Relaxed structures: Pm-3m RbCaF3(110) on Cc Cu2GeSe3(010)

3 cells of RbCaF3(110) on 2 of Cu2GeSe3(010), with [1-1-1] along [101]; the film is strained by +2.4% and +1.4% in the plane and −1.3% along its normal. The learned potential PET-MAD placed the film on the substrate, for up to three pairs of terminations. DFT then relaxed up to 6 Å on each side of the interface, with the rest of the substrate held and the rest of the film rigid, and the same atoms of each slab alone.

The interface (18 Ca, 32 Cu, 54 F, 16 Ge, 18 Rb and 48 Se atoms), relaxed in r2SCAN+rVV10:
186
Lattice="-4.5255 6.4211 0 -8.9833 -6.4211 0 0 0 56" pbc="T T F"
Se -9.167 0.842 7.383
Se -2.412 0.841 7.383
Se -6.918 -2.438 7.478
Se -4.689 3.983 7.478
Ge -4.931 -3.416 8.148
Ge -2.702 3.005 8.148
Cu -7.264 -0.235 8.275
Cu -0.509 -0.234 8.275
Cu -10.108 0.118 9.477
Cu -3.354 0.118 9.477
Se -7.903 -5.548 9.622
Cu -7.948 -3.128 9.554
Se -10.214 -2.309 9.586
Se -3.46 -2.309 9.586
Se -5.674 0.874 9.622
Cu -5.719 3.293 9.554
Cu -4.514 -3.216 11.549
Se -6.797 -2.346 11.547
Ge -6.862 0.155 11.523
Ge -0.108 0.155 11.523
Cu -2.285 3.204 11.549
Se -4.568 4.075 11.547
Se -9.137 0.816 11.563
Se -2.382 0.816 11.563
Se -7.89 -5.561 13.552
Ge -7.999 -3.069 13.577
Se -10.265 -2.385 13.551
Se -3.511 -2.385 13.551
Cu -10.145 0 13.56
Cu -3.391 0 13.56
Se -5.661 0.86 13.552
Ge -5.77 3.352 13.577
Cu -4.579 -3.177 15.534
Se -6.814 -2.346 15.494
Cu -6.842 0.034 15.467
Cu -0.087 0.034 15.467
Se -9.077 0.865 15.506
Se -2.323 0.865 15.506
Cu -2.35 3.244 15.534
Se -4.586 4.075 15.494
Se -8.003 -5.595 17.45
Cu -7.882 -3.21 17.44
Se -10.152 -2.351 17.448
Se -3.398 -2.351 17.448
Ge -10.262 0.141 17.424
Ge -3.507 0.141 17.424
Se -5.774 0.826 17.45
Cu -5.654 3.211 17.44
Se -6.888 -2.385 19.442
Se -9.038 0.86 19.444
Se -2.284 0.86 19.444
Se -4.659 4.036 19.442
Ge -4.622 -3.069 19.468
Cu -6.768 0 19.452
Cu -0.014 0 19.452
Ge -2.393 3.352 19.468
Se -7.929 -5.556 21.398
Cu -7.956 -3.177 21.425
Se -10.192 -2.346 21.386
Se -3.437 -2.346 21.386
Cu -10.219 0.034 21.358
Cu -3.464 0.034 21.358
Se -5.7 0.865 21.398
Cu -5.727 3.244 21.425
Cu -4.505 -3.21 23.332
Se -6.775 -2.351 23.34
Ge -6.884 0.141 23.315
Ge -0.13 0.141 23.315
Se -9.151 0.826 23.341
Se -2.397 0.826 23.341
Cu -2.276 3.211 23.332
Se -4.546 4.07 23.34
Se -10.259 -2.363 25.319
Cu -3.46 -0.06 25.279
Cu -10.171 0.017 25.341
Se -7.897 -5.543 25.367
Ge -7.986 -3.043 25.374
Se -3.527 -2.433 25.359
Se -5.682 0.848 25.36
Ge -5.77 3.357 25.356
Se -2.337 0.844 27.179
Se -6.774 -2.352 27.307
Cu -6.847 0.052 27.342
Cu -0.082 0.081 27.339
Se -9.083 0.899 27.285
Cu -2.333 3.217 27.279
Se -4.564 4.097 27.256
Cu -4.475 -3.116 27.457
Cu -8.32 -3.52 28.65
Cu -6.159 3.117 28.682
Ge -10.322 -0.196 28.937
Ge -3.584 0.077 28.996
Se -10.328 -2.518 29.343
Se -12.502 0.697 29.419
Se -5.766 0.9 29.358
Se -3.555 -2.248 29.5
F -2.666 0.881 30.411
F -9.505 0.247 30.545
Rb -5.838 5.445 32.128
Ca -11.187 -0.098 32.175
Ca -3.749 2.027 32.168
F -3.221 4.255 32.245
Rb -7.433 0.759 32.286
Rb -8.811 -3.377 32.362
Ca -4.951 -2.325 32.407
F -4.443 -0.108 32.437
F -10.511 2.052 32.442
F -7.354 3.353 32.636
F -6.947 -1.676 33.338
F -2.029 1.602 33.447
F -9.752 -0.827 33.604
F -12.767 0.488 33.569
F -5.022 2.466 33.86
F -4.49 -2.475 34.453
Ca -6.901 3.179 35.02
F -7.547 0.967 35.132
F -5.988 5.269 35.094
Ca -8.206 -1.198 35.199
Ca -0.74 0.967 35.21
F -8.913 -3.347 35.26
Rb -3.12 4.133 35.273
Rb -4.577 0.046 35.38
Rb -10.544 1.983 35.39
F -6.726 -1.713 36.753
F -9.732 -0.643 36.753
F -12.737 0.427 36.753
F -2.234 1.497 36.753
F -5.24 2.568 36.753
F -8.246 3.638 36.753
Rb -8.972 -3.318 38.301
Ca -5.223 -2.248 38.301
Ca -11.234 -0.108 38.301
F -4.48 -0.108 38.301
Rb -7.486 0.962 38.301
F -10.491 2.033 38.301
Ca -3.737 2.033 38.301
F -2.994 4.173 38.301
Rb -6 5.243 38.301
F -6.726 -1.713 39.849
F -9.732 -0.643 39.849
F -12.737 0.427 39.849
F -2.234 1.497 39.849
F -5.24 2.568 39.849
F -8.246 3.638 39.849
F -8.972 -3.318 41.397
Ca -8.229 -1.178 41.397
Rb -4.48 -0.108 41.397
F -7.486 0.962 41.397
Ca -0.731 0.962 41.397
Rb -10.491 2.033 41.397
Ca -6.743 3.103 41.397
Rb -2.994 4.173 41.397
F -6 5.243 41.397
F -6.726 -1.713 42.945
F -9.732 -0.643 42.945
F -12.737 0.427 42.945
F -2.234 1.497 42.945
F -5.24 2.568 42.945
F -8.246 3.638 42.945
Rb -9.01 -3.312 44.428
Rb -7.524 0.968 44.428
Rb -6.038 5.249 44.428
Ca -5.241 -2.241 44.514
Ca -11.252 -0.1 44.514
F -4.443 -0.121 44.494
F -10.455 2.019 44.494
Ca -3.755 2.04 44.514
F -2.958 4.16 44.494
F -8.48 -5.893 45.757
F -6.994 -1.612 45.757
F -5.508 2.669 45.757
F -3.909 -2.712 46.276
F -9.921 -0.572 46.276
F -2.423 1.568 46.276
Ca -9.638 -5.484 47.543
Ca -8.152 -1.204 47.543
Rb -4.565 -0.076 47.512
Rb -10.576 2.064 47.512
Ca -6.666 3.077 47.543
Rb -3.079 4.204 47.512
F -9.173 -3.247 47.595
F -1.675 -1.107 47.595
F -7.687 1.033 47.595
F -6.384 -1.839 48.589
F -12.395 0.301 48.589
F -4.898 2.442 48.589

The strained slab of Pm-3m RbCaF3(110) alone (18 Ca, 54 F and 18 Rb atoms), relaxed in r2SCAN+rVV10:
90
Lattice="-4.5255 6.4211 0 -8.9833 -6.4211 0 0 0 30.72" pbc="T T F"
F -9.396 -0.756 6.647
F -1.899 1.384 6.645
F -7.909 3.524 6.646
F -4.677 -0.034 7.647
F -6.16 -4.315 7.652
Rb -9.053 -3.28 7.67
Ca -5.148 -2.269 7.678
Ca -11.161 -0.128 7.68
Rb -7.565 1.001 7.672
Ca -3.664 2.011 7.679
F -3.185 4.245 7.658
Rb -6.083 5.283 7.676
F -8.412 -5.914 8.937
F -6.922 -1.637 8.942
F -5.439 2.642 8.939
F -4.002 -2.67 9.472
F -10.015 -0.53 9.474
F -2.522 1.598 9.473
F -8.963 -3.315 10.716
Ca -8.25 -1.164 10.696
F -7.471 0.964 10.717
Ca -0.753 0.975 10.696
Ca -6.763 3.117 10.696
F -5.981 5.243 10.718
Rb -4.515 -0.094 10.793
Rb -10.518 2.049 10.793
Rb -3.017 4.182 10.795
F -6.73 -1.706 12.265
F -9.736 -0.636 12.265
F -12.742 0.434 12.265
F -2.239 1.504 12.265
F -5.245 2.575 12.265
F -8.25 3.645 12.265
Rb -8.976 -3.311 13.813
Ca -5.228 -2.241 13.813
Ca -11.239 -0.101 13.813
F -4.485 -0.101 13.813
Rb -7.49 0.969 13.813
F -10.496 2.039 13.813
Ca -3.742 2.039 13.813
F -2.999 4.18 13.813
Rb -6.004 5.25 13.813
F -6.73 -1.706 15.361
F -9.736 -0.636 15.361
F -12.742 0.434 15.361
F -2.239 1.504 15.361
F -5.245 2.575 15.361
F -8.25 3.645 15.361
F -8.976 -3.311 16.909
Ca -8.233 -1.171 16.909
Rb -4.485 -0.101 16.909
F -7.49 0.969 16.909
Ca -0.736 0.969 16.909
Rb -10.496 2.039 16.909
Ca -6.747 3.11 16.909
Rb -2.999 4.18 16.909
F -6.004 5.25 16.909
F -6.73 -1.706 18.457
F -9.736 -0.636 18.457
F -12.742 0.434 18.457
F -2.239 1.504 18.457
F -5.245 2.575 18.457
F -8.25 3.645 18.457
Rb -9.014 -3.305 19.94
Rb -7.528 0.975 19.94
Rb -6.042 5.256 19.94
Ca -5.245 -2.234 20.026
Ca -11.257 -0.093 20.026
F -4.448 -0.114 20.006
F -10.459 2.026 20.006
Ca -3.759 2.047 20.026
F -2.962 4.167 20.006
F -8.484 -5.886 21.269
F -6.999 -1.605 21.269
F -5.513 2.676 21.269
F -3.914 -2.705 21.788
F -9.925 -0.565 21.788
F -2.428 1.575 21.788
Rb -4.569 -0.069 23.024
Rb -10.581 2.071 23.024
Rb -3.083 4.211 23.024
Ca -9.642 -5.478 23.055
F -9.177 -3.24 23.107
Ca -8.156 -1.197 23.055
F -1.68 -1.1 23.107
F -7.691 1.04 23.107
Ca -6.67 3.084 23.055
F -6.389 -1.832 24.1
F -12.4 0.308 24.1
F -4.903 2.449 24.1
